Relaxed structures from a DFT study of an ordered alloy with Ga on 1 of 2 Al sites in AlN (P63mc); wurtzite structure, neutral AlGaN2 cell of symmetry P3m1, Ga fills whole (0001) planes, in tension along [0001]

They can include metastable forms, forms that only their symmetry keeps from distorting, and reference structures, such as a clean host or a free molecule. Many lattices were held, and may come from another functional.

The crystal with its guest (AlGaN2), relaxed in r2SCAN with its tensile strain held at 1% and its other strains free:
{"group": "P3m1", "cell": {"a": 3.138, "c": 5.148}, "sites": [["Al", "1c", "2/3", "1/3", 0.4992], ["Ga", "1b", "1/3", "2/3", 0.0013], ["N", "1b", "1/3", "2/3", 0.3849], ["N", "1c", "2/3", "1/3", 0.8685]]}

The crystal with its guest (AlGaN2), relaxed in r2SCAN with its tensile strain held at 2.5% and its other strains free:
{"group": "P3m1", "cell": {"a": 3.131, "c": 5.224}, "sites": [["Al", "1c", "2/3", "1/3", 0.5004], ["Ga", "1b", "1/3", "2/3", 0.0024], ["N", "1b", "1/3", "2/3", 0.3838], ["N", "1c", "2/3", "1/3", 0.8674]]}

The crystal with its guest (AlGaN2), relaxed in r2SCAN with its tensile strain held at 5% and its other strains free:
{"group": "P3m1", "cell": {"a": 3.12, "c": 5.352}, "sites": [["Al", "1c", "2/3", "1/3", 0.5019], ["Ga", "1b", "1/3", "2/3", 0.0037], ["N", "1b", "1/3", "2/3", 0.3824], ["N", "1c", "2/3", "1/3", 0.8659]]}

The crystal with its guest (AlGaN2), relaxed in r2SCAN with its tensile strain held at 7.5% and its other strains free:
{"group": "P3m1", "cell": {"a": 3.112, "c": 5.479}, "sites": [["Al", "1c", "2/3", "1/3", 0.5024], ["Ga", "1b", "1/3", "2/3", 0.0042], ["N", "1b", "1/3", "2/3", 0.3824], ["N", "1c", "2/3", "1/3", 0.8651]]}

The crystal with its guest (AlGaN2), relaxed in r2SCAN with its tensile strain held at 10% and its other strains free:
{"group": "P3m1", "cell": {"a": 3.107, "c": 5.606}, "sites": [["Al", "1c", "2/3", "1/3", 0.5022], ["Ga", "1b", "1/3", "2/3", 0.0037], ["N", "1b", "1/3", "2/3", 0.3831], ["N", "1c", "2/3", "1/3", 0.8649]]}

The crystal with its guest (AlGaN2), relaxed in r2SCAN with its tensile strain held at 12.5% and its other strains free:
{"group": "P3m1", "cell": {"a": 3.105, "c": 5.734}, "sites": [["Al", "1c", "2/3", "1/3", 0.5009], ["Ga", "1b", "1/3", "2/3", 0.0017], ["N", "1b", "1/3", "2/3", 0.3853], ["N", "1c", "2/3", "1/3", 0.8661]]}

The crystal with its guest (AlGaN2), relaxed in r2SCAN with its tensile strain held at 17.5% and its other strains free:
{"group": "P3m1", "cell": {"a": 3.113, "c": 5.989}, "sites": [["Al", "1c", "2/3", "1/3", 0.4939], ["Ga", "1b", "1/3", "2/3", 0.9895], ["N", "1b", "1/3", "2/3", 0.3979], ["N", "1c", "2/3", "1/3", 0.8728]]}

The crystal with its guest (AlGaN2), relaxed in r2SCAN with its tensile strain held at 16.25% and its other strains free:
{"group": "P3m1", "cell": {"a": 3.109, "c": 5.925}, "sites": [["Al", "1c", "2/3", "1/3", 0.4964], ["Ga", "1b", "1/3", "2/3", 0.9941], ["N", "1b", "1/3", "2/3", 0.3932], ["N", "1c", "2/3", "1/3", 0.8703]]}

The crystal with its guest (AlGaN2), relaxed in r2SCAN with its tensile strain held at 15% and its other strains free:
{"group": "P3m1", "cell": {"a": 3.107, "c": 5.861}, "sites": [["Al", "1c", "2/3", "1/3", 0.4983], ["Ga", "1b", "1/3", "2/3", 0.9965], ["N", "1b", "1/3", "2/3", 0.3907], ["N", "1c", "2/3", "1/3", 0.8684]]}

The crystal with its guest (AlGaN2), relaxed in PBEsol with its tensile strain held at 1% and its other strains free:
{"group": "P3m1", "cell": {"a": 3.142, "c": 5.151}, "sites": [["Al", "1c", "2/3", "1/3", 0.4991], ["Ga", "1b", "1/3", "2/3", 0.0014], ["N", "1b", "1/3", "2/3", 0.3842], ["N", "1c", "2/3", "1/3", 0.8693]]}

The crystal with its guest (AlGaN2), relaxed in PBEsol with its tensile strain held at 2.5% and its other strains free:
{"group": "P3m1", "cell": {"a": 3.134, "c": 5.227}, "sites": [["Al", "1a", 0, 0, 0.5003], ["Ga", "1c", "2/3", "1/3", 0.0027], ["N", "1a", 0, 0, 0.868], ["N", "1c", "2/3", "1/3", 0.383]]}

The crystal with its guest (AlGaN2), relaxed in PBEsol with its tensile strain held at 5% and its other strains free:
{"group": "P3m1", "cell": {"a": 3.123, "c": 5.355}, "sites": [["Al", "1c", "2/3", "1/3", 0.5018], ["Ga", "1b", "1/3", "2/3", 0.0042], ["N", "1b", "1/3", "2/3", 0.3816], ["N", "1c", "2/3", "1/3", 0.8664]]}

The crystal with its guest (AlGaN2), relaxed in PBEsol with its tensile strain held at 7.5% and its other strains free:
{"group": "P3m1", "cell": {"a": 3.114, "c": 5.482}, "sites": [["Al", "1c", "2/3", "1/3", 0.5026], ["Ga", "1b", "1/3", "2/3", 0.0048], ["N", "1b", "1/3", "2/3", 0.381], ["N", "1c", "2/3", "1/3", 0.8656]]}

The crystal with its guest (AlGaN2), relaxed in PBEsol with its tensile strain held at 10% and its other strains free:
{"group": "P3m1", "cell": {"a": 3.108, "c": 5.61}, "sites": [["Al", "1c", "2/3", "1/3", 0.5026], ["Ga", "1b", "1/3", "2/3", 0.0048], ["N", "1b", "1/3", "2/3", 0.3813], ["N", "1c", "2/3", "1/3", 0.8654]]}

The crystal with its guest (AlGaN2), relaxed in PBEsol with its tensile strain held at 12.5% and its other strains free:
{"group": "P3m1", "cell": {"a": 3.105, "c": 5.737}, "sites": [["Al", "1c", "2/3", "1/3", 0.5014], ["Ga", "1b", "1/3", "2/3", 0.003], ["N", "1b", "1/3", "2/3", 0.3832], ["N", "1c", "2/3", "1/3", 0.8664]]}

The crystal with its guest (AlGaN2), relaxed in PBEsol with its tensile strain held at 17.5% and its other strains free:
{"group": "P3m1", "cell": {"a": 3.112, "c": 5.992}, "sites": [["Al", "1c", "2/3", "1/3", 0.4951], ["Ga", "1b", "1/3", "2/3", 0.993], ["N", "1b", "1/3", "2/3", 0.3936], ["N", "1c", "2/3", "1/3", 0.8723]]}

The crystal with its guest (AlGaN2), relaxed in PBEsol with its tensile strain held at 16.25% and its other strains free:
{"group": "P3m1", "cell": {"a": 3.109, "c": 5.929}, "sites": [["Al", "1c", "2/3", "1/3", 0.4971], ["Ga", "1b", "1/3", "2/3", 0.9963], ["N", "1b", "1/3", "2/3", 0.3902], ["N", "1c", "2/3", "1/3", 0.8704]]}

The crystal with its guest (AlGaN2), relaxed in PBEsol with its tensile strain held at 15% and its other strains free:
{"group": "P3m1", "cell": {"a": 3.107, "c": 5.865}, "sites": [["Al", "1a", 0, 0, 0.499], ["Ga", "1c", "2/3", "1/3", 0.9987], ["N", "1a", 0, 0, 0.8684], ["N", "1c", "2/3", "1/3", 0.3879]]}

The crystal with its guest (AlGaN2), relaxed in RPBE with its tensile strain held at 1% and its other strains free:
{"group": "P3m1", "cell": {"a": 3.187, "c": 5.229}, "sites": [["Al", "1a", 0, 0, 0.4993], ["Ga", "1c", "2/3", "1/3", 0.0011], ["N", "1a", 0, 0, 0.8679], ["N", "1c", "2/3", "1/3", 0.3857]]}

The crystal with its guest (AlGaN2), relaxed in RPBE with its tensile strain held at 2.5% and its other strains free:
{"group": "P3m1", "cell": {"a": 3.18, "c": 5.307}, "sites": [["Al", "1a", 0, 0, 0.5003], ["Ga", "1c", "2/3", "1/3", 0.0022], ["N", "1a", 0, 0, 0.8668], ["N", "1c", "2/3", "1/3", 0.3847]]}

The crystal with its guest (AlGaN2), relaxed in RPBE with its tensile strain held at 5% and its other strains free:
{"group": "P3m1", "cell": {"a": 3.171, "c": 5.436}, "sites": [["Al", "1c", "2/3", "1/3", 0.5015], ["Ga", "1b", "1/3", "2/3", 0.0032], ["N", "1b", "1/3", "2/3", 0.3838], ["N", "1c", "2/3", "1/3", 0.8654]]}

The crystal with its guest (AlGaN2), relaxed in RPBE with its tensile strain held at 7.5% and its other strains free:
{"group": "P3m1", "cell": {"a": 3.163, "c": 5.566}, "sites": [["Al", "1a", 0, 0, 0.502], ["Ga", "1c", "2/3", "1/3", 0.0035], ["N", "1a", 0, 0, 0.8646], ["N", "1c", "2/3", "1/3", 0.3839]]}

The crystal with its guest (AlGaN2), relaxed in RPBE with its tensile strain held at 10% and its other strains free:
{"group": "P3m1", "cell": {"a": 3.158, "c": 5.695}, "sites": [["Al", "1a", 0, 0, 0.5015], ["Ga", "1c", "2/3", "1/3", 0.0022], ["N", "1a", 0, 0, 0.865], ["N", "1c", "2/3", "1/3", 0.3852]]}

The crystal with its guest (AlGaN2), relaxed in RPBE with its tensile strain held at 12.5% and its other strains free:
{"group": "P3m1", "cell": {"a": 3.157, "c": 5.825}, "sites": [["Al", "1c", "2/3", "1/3", 0.5], ["Ga", "1b", "1/3", "2/3", 0.9993], ["N", "1b", "1/3", "2/3", 0.3884], ["N", "1c", "2/3", "1/3", 0.8663]]}

The crystal with its guest (AlGaN2), relaxed in RPBE with its tensile strain held at 15% and its other strains free:
{"group": "P3m1", "cell": {"a": 3.16, "c": 5.954}, "sites": [["Al", "1a", 0, 0, 0.4969], ["Ga", "1c", "2/3", "1/3", 0.9938], ["N", "1a", 0, 0, 0.869], ["N", "1c", "2/3", "1/3", 0.3943]]}

The crystal with its guest (AlGaN2), relaxed in RPBE with its tensile strain held at 17.5% and its other strains free:
{"group": "P3m1", "cell": {"a": 3.169, "c": 6.084}, "sites": [["Al", "1a", 0, 0, 0.4918], ["Ga", "1c", "2/3", "1/3", 0.9828], ["N", "1a", 0, 0, 0.874], ["N", "1c", "2/3", "1/3", 0.4055]]}

The crystal with its guest (AlGaN2), relaxed in RPBE with its tensile strain held at 13.5% and its other strains free:
{"group": "P3m1", "cell": {"a": 3.158, "c": 5.876}, "sites": [["Al", "1a", 0, 0, 0.4988], ["Ga", "1c", "2/3", "1/3", 0.9968], ["N", "1a", 0, 0, 0.8673], ["N", "1c", "2/3", "1/3", 0.3912]]}
